Relaxed structures from a DFT study of Al on C's site in SiC (P63mc); 4H polytype, hexagonal (h) C site

They can include metastable forms, forms that only their symmetry keeps from distorting, and reference structures, such as a clean host or a free molecule. Many lattices were held, and may come from another functional.

A supercell with the defect (1 Al, 35 C and 36 Si atoms, charge +1, net moment 2 μB), relaxed in r2SCAN:
72
Lattice="9.228 0 0 4.614 7.9917 0 0 0 10.0714" pbc="T T T"
Si 4.615 2.664 0.009
Si 3.079 5.325 0.009
Si 6.151 5.325 0.009
Si 9.229 5.327 0.002
Si 7.692 7.99 0.002
Si 10.766 7.99 0.002
C 1.59 2.692 1.792
C 7.64 2.691 1.792
C 4.615 7.931 1.792
C 3.075 -0.001 1.893
C 6.155 -0.001 1.893
C 4.615 2.663 1.889
C 3.077 5.326 1.889
C 6.152 5.326 1.889
C 9.229 5.324 1.893
Si 9.229 1.774 2.155
Si 3.074 1.781 2.494
Si 6.156 1.782 2.494
Si 4.615 4.438 2.508
Si 7.686 4.432 2.494
Si 10.772 4.432 2.494
Si 6.145 7.101 2.494
Si 9.229 7.102 2.519
Si 12.313 7.101 2.494
Al 9.229 1.774 4.342
C 3.107 1.767 4.401
C 6.122 1.768 4.401
C 4.615 4.438 4.408
C 7.682 4.467 4.401
C 10.777 4.468 4.401
C 6.174 7.079 4.401
C 9.229 7.102 4.411
C 12.284 7.08 4.401
Si 4.615 2.668 5.037
Si 3.082 5.324 5.037
Si 6.148 5.323 5.037
Si 9.229 5.334 5.041
Si 7.698 7.986 5.041
Si 10.76 7.986 5.041
Si 1.8 2.812 5.194
Si 7.431 2.813 5.194
Si 4.615 7.689 5.194
C 4.614 2.662 6.919
C 3.077 5.327 6.919
C 6.153 5.326 6.919
C 9.229 5.328 6.919
C 7.693 7.989 6.919
C 10.765 7.989 6.919
C 1.572 2.682 7.01
C 7.657 2.682 7.01
C 4.615 7.951 7.01
Si 1.556 0.877 7.57
Si 4.615 0.886 7.56
Si 7.674 0.877 7.57
Si 3.111 3.57 7.594
Si 6.119 3.57 7.594
Si 9.229 3.569 7.57
Si 4.615 6.174 7.594
Si 7.691 6.214 7.56
Si 10.767 6.214 7.56
C 1.545 0.883 9.441
C 7.685 0.883 9.441
C 3.105 3.567 9.446
C 6.124 3.567 9.446
C 9.229 3.557 9.441
C 4.615 6.181 9.446
C 4.615 0.888 9.451
C 7.689 6.213 9.451
C 10.769 6.213 9.451
Si 1.567 2.679 10.014
Si 7.663 2.678 10.014
Si 4.615 7.958 10.014

A supercell with the defect (1 Al, 127 C and 128 Si atoms, charge +1, net moment 2 μB), relaxed in r2SCAN:
256
Lattice="12.304 0 0 6.152 10.6556 0 0 0 20.1428" pbc="T T T"
C 1.587 2.692 1.782
C 10.713 2.695 1.78
C 6.152 10.592 1.778
C 3.071 0.002 1.886
C 6.152 0 1.885
C 9.232 0.002 1.886
C 4.617 2.667 1.876
C 7.685 2.667 1.875
C 3.08 5.328 1.876
C 6.151 5.327 1.878
C 9.222 5.328 1.875
C 12.303 5.322 1.886
C 4.615 7.985 1.875
C 7.688 7.986 1.875
C 10.765 7.991 1.885
C 13.842 7.991 1.885
Si 12.301 1.772 2.155
Si 3.077 1.786 2.49
Si 6.152 1.778 2.503
Si 9.227 1.787 2.488
Si 4.617 4.441 2.506
Si 7.688 4.442 2.505
Si 10.757 4.436 2.49
Si 13.851 4.435 2.49
Si 6.152 7.101 2.505
Si 9.227 7.103 2.505
Si 12.304 7.103 2.513
Si 15.382 7.102 2.503
Si 7.682 9.761 2.489
Si 10.765 9.768 2.513
Si 13.843 9.768 2.512
Si 16.927 9.761 2.487
C 3.125 1.775 4.404
C 6.154 1.773 4.405
C 9.184 1.776 4.403
Al 12.304 1.777 4.351
C 4.621 4.445 4.409
C 7.689 4.445 4.409
C 10.745 4.482 4.405
C 13.866 4.484 4.405
C 6.155 7.101 4.409
C 9.233 7.107 4.406
C 12.306 7.106 4.411
C 15.379 7.108 4.405
C 7.715 9.729 4.404
C 16.896 9.73 4.403
C 10.768 9.769 4.411
C 13.844 9.769 4.411
Si 4.65 2.674 5.043
Si 7.655 2.676 5.043
Si 6.154 5.329 5.039
Si 12.304 5.338 5.042
Si 3.102 5.355 5.042
Si 9.206 5.357 5.04
Si 4.606 7.956 5.042
Si 7.704 7.958 5.039
Si 10.769 7.993 5.036
Si 13.84 7.994 5.036
Si 9.236 10.651 5.042
Si 12.305 10.653 5.036
Si 15.373 10.652 5.042
Si 1.805 2.819 5.2
Si 10.495 2.823 5.198
Si 6.154 10.338 5.196
C 3.076 0.001 6.927
C 6.153 0.001 6.923
C 9.23 0.001 6.926
C 4.619 2.668 6.933
C 7.687 2.668 6.932
C 3.082 5.33 6.932
C 6.153 5.329 6.929
C 9.224 5.331 6.931
C 12.305 5.328 6.927
C 4.616 7.988 6.932
C 7.69 7.988 6.931
C 10.766 7.992 6.923
C 13.843 7.992 6.923
C 1.576 2.687 7.024
C 10.731 2.687 7.02
C 6.154 10.616 7.018
Si 1.553 0.881 7.59
Si 4.618 0.888 7.564
Si 7.686 0.888 7.563
Si 10.752 0.88 7.588
Si 3.111 3.572 7.62
Si 6.152 3.554 7.571
Si 9.193 3.573 7.618
Si 12.305 3.569 7.59
Si 4.616 6.215 7.57
Si 7.688 6.215 7.569
Si 10.764 6.219 7.564
Si 13.844 6.219 7.564
Si 6.153 8.839 7.617
Si 9.23 8.876 7.563
Si 12.304 8.879 7.558
Si 15.378 8.876 7.563
C 12.303 8.878 9.447
C 1.539 0.886 9.468
C 4.612 0.888 9.453
C 7.689 0.888 9.453
C 10.763 0.886 9.467
C 3.09 3.56 9.488
C 6.151 3.551 9.458
C 9.212 3.559 9.487
C 12.303 3.553 9.468
C 4.613 6.214 9.458
C 7.688 6.214 9.457
C 10.763 6.214 9.453
C 13.842 6.214 9.453
C 6.151 8.862 9.486
C 9.225 8.878 9.453
C 15.38 8.878 9.452
Si 1.542 2.666 10.09
Si 4.621 2.662 10.093
Si 7.682 2.662 10.093
Si 10.762 2.666 10.09
Si 6.152 5.328 10.084
Si 9.225 5.335 10.092
Si 12.304 5.332 10.084
Si 15.382 5.335 10.093
Si 7.695 7.986 10.092
Si 10.767 7.992 10.077
Si 13.84 7.992 10.077
Si 16.913 7.986 10.092
Si 6.152 10.651 10.09
Si 9.231 10.653 10.084
Si 12.304 10.654 10.077
Si 15.376 10.653 10.084
C 0 -0.001 11.967
C 3.078 -0.001 11.964
C 6.152 -0.001 11.959
C 9.226 -0.001 11.964
C 1.539 2.665 11.967
C 4.618 2.662 11.97
C 7.687 2.662 11.969
C 10.765 2.665 11.967
C 6.152 5.328 11.964
C 9.228 5.332 11.969
C 12.304 5.33 11.964
C 15.38 5.332 11.97
C 7.694 7.99 11.969
C 10.767 7.992 11.959
C 13.841 7.993 11.959
C 16.915 7.99 11.969
Si 3.079 1.776 12.595
Si 6.153 1.773 12.597
Si 9.228 1.776 12.595
Si 12.305 1.777 12.595
Si 4.616 4.441 12.596
Si 7.691 4.441 12.595
Si 10.768 4.443 12.595
Si 13.843 4.443 12.595
Si 6.153 7.104 12.595
Si 9.233 7.107 12.597
Si 12.305 7.107 12.593
Si 15.378 7.107 12.597
Si 7.693 9.768 12.595
Si 10.769 9.767 12.593
Si 13.841 9.768 12.593
Si 16.917 9.768 12.595
C 3.079 1.777 14.481
C 6.154 1.774 14.482
C 9.229 1.777 14.481
C 12.306 1.778 14.481
C 4.616 4.442 14.483
C 7.692 4.442 14.483
C 10.769 4.443 14.481
C 13.844 4.443 14.481
C 6.154 7.106 14.483
C 9.234 7.108 14.482
C 12.306 7.108 14.482
C 15.379 7.108 14.482
C 7.694 9.769 14.481
C 10.77 9.768 14.482
C 13.842 9.768 14.482
C 16.919 9.769 14.481
Si 0.001 0 15.098
Si 3.08 0 15.101
Si 6.153 -0.001 15.106
Si 9.227 0 15.101
Si 1.54 2.665 15.098
Si 4.617 2.663 15.1
Si 7.689 2.663 15.1
Si 10.767 2.665 15.098
Si 6.153 5.329 15.104
Si 9.23 5.332 15.1
Si 12.305 5.332 15.101
Si 15.38 5.332 15.1
Si 7.694 7.992 15.1
Si 10.769 7.993 15.106
Si 13.842 7.994 15.106
Si 16.916 7.992 15.1
C 1.541 2.666 16.981
C 4.618 2.661 16.982
C 7.686 2.661 16.982
C 10.763 2.666 16.981
C 6.152 5.328 16.988
C 9.228 5.333 16.981
C 12.304 5.332 16.985
C 15.38 5.333 16.982
C 7.695 7.989 16.981
C 10.767 7.992 16.993
C 13.841 7.992 16.993
C 16.914 7.989 16.981
C 6.152 10.652 16.98
C 9.232 10.654 16.985
C 12.304 10.654 16.993
C 15.377 10.654 16.985
Si 1.541 0.885 17.6
Si 4.614 0.887 17.617
Si 7.689 0.887 17.616
Si 10.762 0.885 17.6
Si 3.085 3.557 17.596
Si 6.151 3.551 17.613
Si 9.217 3.557 17.596
Si 12.303 3.555 17.6
Si 4.613 6.215 17.613
Si 7.689 6.215 17.613
Si 10.765 6.216 17.616
Si 13.841 6.216 17.617
Si 6.151 8.867 17.595
Si 9.228 8.879 17.616
Si 12.303 8.879 17.622
Si 15.379 8.879 17.616
C 1.54 0.884 19.488
C 4.612 0.886 19.513
C 7.688 0.886 19.513
C 10.76 0.884 19.488
C 3.095 3.562 19.475
C 6.149 3.551 19.507
C 9.204 3.562 19.474
C 12.302 3.554 19.488
C 4.612 6.213 19.507
C 7.687 6.213 19.507
C 10.763 6.214 19.513
C 13.84 6.214 19.513
C 6.15 8.852 19.474
C 9.225 8.877 19.513
C 12.302 8.878 19.517
C 15.378 8.877 19.513
Si 3.073 0 20.128
Si 6.151 -0.001 20.135
Si 9.229 0 20.127
Si 1.564 2.678 20.065
Si 4.615 2.666 20.123
Si 7.686 2.667 20.122
Si 10.737 2.679 20.063
Si 3.079 5.327 20.123
Si 6.151 5.327 20.127
Si 9.222 5.327 20.123
Si 12.303 5.324 20.128
Si 4.615 7.986 20.122
Si 7.687 7.986 20.123
Si 10.764 7.99 20.135
Si 13.841 7.99 20.135
Si 6.151 10.621 20.062

A supercell with the defect (1 Al, 35 C and 36 Si atoms, charge +1, net moment 2 μB), relaxed in HSE06 with r2SCAN's correction to the forces for the k-mesh:
72
Lattice="9.2062 0 0 4.6031 7.9728 0 0 0 10.0483" pbc="T T T"
Si 4.6 2.657 0.005
Si 3.068 5.313 0.006
Si 6.133 5.313 0.006
C 1.587 2.688 1.781
C 7.62 2.688 1.78
C 4.604 7.915 1.783
C 3.068 0.001 1.885
C 6.14 0.001 1.885
C 4.603 2.658 1.882
C 3.069 5.315 1.883
C 6.138 5.315 1.882
C 9.207 5.313 1.885
Si 9.209 1.777 2.134
Si 3.067 1.781 2.484
Si 6.144 1.781 2.484
Si 4.606 4.432 2.498
Si 7.671 4.425 2.485
Si 10.748 4.425 2.485
Si 6.132 7.089 2.485
Si 9.209 7.089 2.509
Si 12.286 7.09 2.486
Al 9.213 1.776 4.32
C 3.103 1.77 4.386
C 6.116 1.771 4.386
C 4.61 4.435 4.393
C 7.671 4.463 4.386
C 10.756 4.463 4.386
C 6.164 7.071 4.387
C 9.213 7.093 4.397
C 12.262 7.073 4.387
Si 3.078 -0.001 5.025
Si 6.135 0 5.025
Si 4.606 2.666 5.019
Si 3.077 5.317 5.019
Si 6.137 5.316 5.019
Si 9.21 5.326 5.025
Si 1.802 2.812 5.182
Si 7.411 2.813 5.181
Si 4.607 7.673 5.184
C 4.604 2.657 6.897
C 3.07 5.316 6.898
C 6.139 5.315 6.898
C 9.208 5.318 6.899
C 7.675 7.971 6.899
C 10.74 7.972 6.899
C 1.569 2.677 6.992
C 7.64 2.676 6.991
C 4.604 7.933 6.995
Si 1.549 0.873 7.548
Si 4.601 0.883 7.539
Si 7.654 0.873 7.548
Si 9.205 3.56 7.548
Si 7.671 6.199 7.539
Si 10.739 6.199 7.539
Si 3.103 3.562 7.573
Si 6.101 3.562 7.572
Si 4.602 6.158 7.574
C 1.535 0.878 9.416
C 4.597 0.883 9.425
C 7.66 0.878 9.415
C 9.2 3.545 9.415
C 3.093 3.556 9.42
C 6.102 3.556 9.419
C 4.597 6.162 9.421
C 7.664 6.195 9.425
C 10.737 6.195 9.425
Si 1.561 2.673 9.983
Si 7.64 2.673 9.983
Si 9.203 5.314 10.046
Si 4.601 7.938 9.984
Si 7.67 7.971 10.046
Si 10.737 7.97 10.046

A supercell with the defect (1 Al, 35 C and 36 Si atoms, charge +1, net moment 2 μB), relaxed in PBEsol with r2SCAN's correction to the forces for the k-mesh:
72
Lattice="9.2371 0 0 4.6185 7.9995 0 0 0 10.0796" pbc="T T T"
Si 4.615 2.666 0.005
Si 6.153 5.33 0.006
Si 12.313 5.33 0.006
C 1.59 2.696 1.793
C 7.645 2.697 1.791
C 4.62 7.939 1.793
C 3.078 0 1.89
C 6.16 0 1.891
C 4.618 2.666 1.888
C 3.079 5.332 1.888
C 6.158 5.332 1.887
C 9.237 5.331 1.891
Si 9.237 1.781 2.138
Si 3.078 1.785 2.494
Si 6.164 1.786 2.494
Si 4.621 4.446 2.505
Si 7.696 4.441 2.493
Si 10.783 4.441 2.494
Si 6.155 7.111 2.494
Si 9.241 7.113 2.517
Si 12.326 7.112 2.495
Al 9.245 1.783 4.346
C 3.117 1.774 4.397
C 6.135 1.777 4.397
C 4.625 4.45 4.405
C 7.698 4.484 4.397
C 10.791 4.482 4.398
C 6.192 7.091 4.397
C 9.246 7.118 4.411
C 12.302 7.095 4.398
Si 6.157 0.001 5.04
Si 4.623 2.676 5.035
Si 3.089 5.335 5.036
Si 6.156 5.333 5.036
Si 9.241 5.345 5.04
Si 7.709 7.998 5.04
Si 1.818 2.828 5.196
Si 7.433 2.831 5.193
Si 4.627 7.693 5.194
C 6.157 -0.001 6.921
C 4.618 2.665 6.918
C 3.079 5.334 6.919
C 6.16 5.333 6.919
C 9.238 5.336 6.921
C 7.701 7.998 6.921
C 1.571 2.684 7.014
C 7.667 2.685 7.013
C 4.62 7.962 7.016
Si 1.554 0.876 7.571
Si 4.617 0.886 7.562
Si 7.681 0.877 7.57
Si 3.113 3.573 7.595
Si 6.12 3.574 7.595
Si 9.235 3.572 7.57
Si 4.617 6.179 7.595
Si 7.697 6.22 7.562
Si 10.775 6.221 7.562
C 1.539 0.88 9.446
C 7.686 0.88 9.446
C 6.12 3.568 9.449
C 9.23 3.557 9.446
C 4.612 0.886 9.454
C 3.102 3.568 9.45
C 4.612 6.183 9.451
C 7.689 6.216 9.454
C 10.772 6.216 9.454
Si 1.563 2.68 10.016
Si 7.665 2.681 10.014
Si 4.616 7.965 10.016
Si 9.233 5.332 10.077
Si 7.695 7.997 10.077
Si 10.773 7.997 10.077
